Relaxed surfaces of TmTe5 (Cmcm)

Miller indices refer to the conventional cell with roughly a = 4.0 Å, b = 16.6 Å, c = 13.9 Å. A slab's termination, or an adsorbate's site, needn't be the most stable one. Unless it was free, the lattice is the bulk crystal's, which may come from another functional.

A (010) slab (20 Te and 4 Tm atoms), relaxed in r2SCAN+rVV10:
24
Lattice="3.9257 0 0 0 13.7579 0 0 0 29.2079" pbc="T T F"
Te 0 8.958 7.641
Te 0 11.679 7.641
Te 1.963 3.439 9.428
Tm 1.963 10.318 9.609
Te 0 0.902 10.087
Te 0 5.977 10.087
Te 1.963 7.772 11.301
Te 1.963 12.865 11.301
Tm 0 3.439 11.779
Te 0 10.318 11.951
Te 1.963 2.076 13.741
Te 1.963 4.803 13.741
Te 1.963 8.955 15.467
Te 1.963 11.682 15.467
Te 0 3.439 17.257
Tm 0 10.318 17.429
Te 1.963 0.893 17.907
Te 1.963 5.986 17.907
Te 0 7.781 19.121
Te 0 12.856 19.121
Tm 1.963 3.439 19.599
Te 1.963 10.318 19.78
Te 0 2.079 21.567
Te 0 4.8 21.567

A (041) slab (30 Te and 6 Tm atoms), relaxed in r2SCAN+rVV10:
36
Lattice="3.9257 0 0 1.9628 28.6033 0 0 0 27.546" pbc="T T F"
Te 3.926 0.353 7.487
Te 1.963 6.376 8.004
Te 3.926 8.539 7.993
Te 1.963 26.331 8.262
Te 3.926 4.052 8.854
Tm 3.926 28.183 9.694
Tm 3.926 6.754 10.453
Te 1.963 2.491 10.613
Te 1.963 15.577 11.404
Te 1.963 24.176 11.513
Te 3.926 21.668 11.564
Te 3.926 0.619 11.911
Te 1.963 8.463 11.979
Te 3.926 26.249 12.105
Te 1.963 12.987 12.273
Te 1.963 5.745 12.509
Te 1.963 19.279 12.984
Tm 3.926 14.903 13.686
Tm 1.963 22.234 13.86
Te 3.926 17.859 14.562
Te 1.963 2.79 15.037
Te 3.926 24.151 15.273
Te 1.963 10.888 15.441
Te 1.963 0.072 15.567
Te 3.926 7.916 15.635
Te 3.926 12.962 16.033
Te 1.963 15.47 15.982
Te 3.926 21.561 16.142
Te 1.963 6.044 16.933
Tm 3.926 1.78 17.093
Tm 1.963 8.955 17.852
Te 3.926 4.482 18.692
Te 3.926 10.807 19.284
Te 1.963 2.158 19.542
Te 1.963 28.599 19.553
Te 3.926 8.181 20.059

A (021) slab (20 Te and 4 Tm atoms), relaxed in r2SCAN+rVV10:
24
Lattice="3.9257 0 0 1.9628 15.8212 0 0 0 29.0742" pbc="T T F"
Te 1.963 14.278 7.905
Te 3.926 12.128 8.433
Te 1.963 5.98 9.364
Te 1.963 10.114 9.943
Tm 1.963 13.108 10.701
Te 1.963 3.695 10.877
Tm 3.926 5.902 11.706
Te 3.926 15.166 11.743
Te 3.926 8.946 11.957
Te 3.926 12.711 12.995
Te 1.963 7.278 13.679
Te 1.963 2.559 14.52
Te 3.926 4.765 14.554
Te 3.926 0.046 15.395
Te 3.926 10.434 16.08
Te 3.926 14.199 17.117
Te 3.926 7.979 17.331
Tm 1.963 1.421 17.368
Te 3.926 3.629 18.197
Tm 1.963 10.037 18.373
Te 1.963 13.031 19.131
Te 3.926 1.343 19.71
Te 3.926 11.017 20.641
Te 1.963 8.866 21.169
